Relaxed surfaces of NdH3C3O6 (R3m)

Miller indices refer to the conventional cell with roughly a = 10.6 Å, c = 4.1 Å. A slab's termination, or an adsorbate's site, needn't be the most stable one. Unless it was free, the lattice is the bulk crystal's, which may come from another functional.

A (11-20) slab (6 C, 6 H, 2 Nd and 12 O atoms), relaxed in r2SCAN+rVV10:
26
Lattice="4.0618 0 0 1.3539 6.0866 0 0 0 27.0996" pbc="T T F"
H 4.477 3.482 7.594
C 1.006 3.52 8.52
O 2.106 2.928 8.575
O 4.595 4.168 9.511
H 3.401 0.236 10.745
O 0.521 1.87 10.83
C 0.364 0.612 10.853
Nd 2.59 3.468 10.931
O 2.655 5.881 10.995
O 4.638 4.182 12.263
O 2.66 2.169 13.007
H 0.697 1.902 13.432
C 4.449 4.79 13.36
C 1.741 1.747 13.74
H 3.405 4.945 13.668
O 1.306 5.212 14.092
O 1.93 1.139 14.837
O 4.009 2.838 16.105
Nd 3.944 0.424 16.169
C 3.072 3.656 16.247
O 3.229 4.913 16.269
H 2.047 3.279 16.354
O 1.887 1.125 17.589
O 4.814 5.972 18.524
C 2.359 0.477 18.58
H 1.769 0.438 19.506

A (11-20) slab (9 C, 9 H, 3 Nd and 18 O atoms), relaxed in r2SCAN+rVV10 with the first 19 atoms held:
39
Lattice="4.0618 0 0 1.3539 6.0866 0 0 0 32.3707" pbc="T T F"
O 2.826 1.821 13.031
C 4.61 4.442 13.337
H 0.86 1.573 13.461
H 3.568 4.616 13.639
C 1.902 1.399 13.762
O 1.472 4.864 14.068
O 2.087 0.772 14.847
Nd 0.043 0 16.185
O 4.18 2.444 16.185
H 2.214 2.94 16.185
C 3.256 3.289 16.185
O 3.441 4.542 16.185
O 2.087 0.772 17.523
O 1.472 4.864 18.302
C 1.902 1.399 18.608
H 3.568 4.616 18.732
H 0.86 1.573 18.91
C 4.61 4.442 19.033
O 2.826 1.821 19.34
H 4.645 3.082 7.591
C 1.17 3.121 8.519
O 2.268 2.525 8.582
O 4.758 3.776 9.505
H 4.922 5.941 10.735
C 0.531 0.232 10.85
O 0.684 1.489 10.846
Nd 2.753 3.086 10.933
O 2.823 5.501 10.982
O 4.799 3.817 12.251
O 4.799 3.817 20.119
Nd 2.753 3.086 21.437
O 2.823 5.501 21.388
C 0.531 0.232 21.521
O 0.684 1.489 21.525
H 4.922 5.941 21.636
O 4.758 3.776 22.866
O 2.268 2.525 23.789
C 1.17 3.121 23.851
H 4.645 3.082 24.78
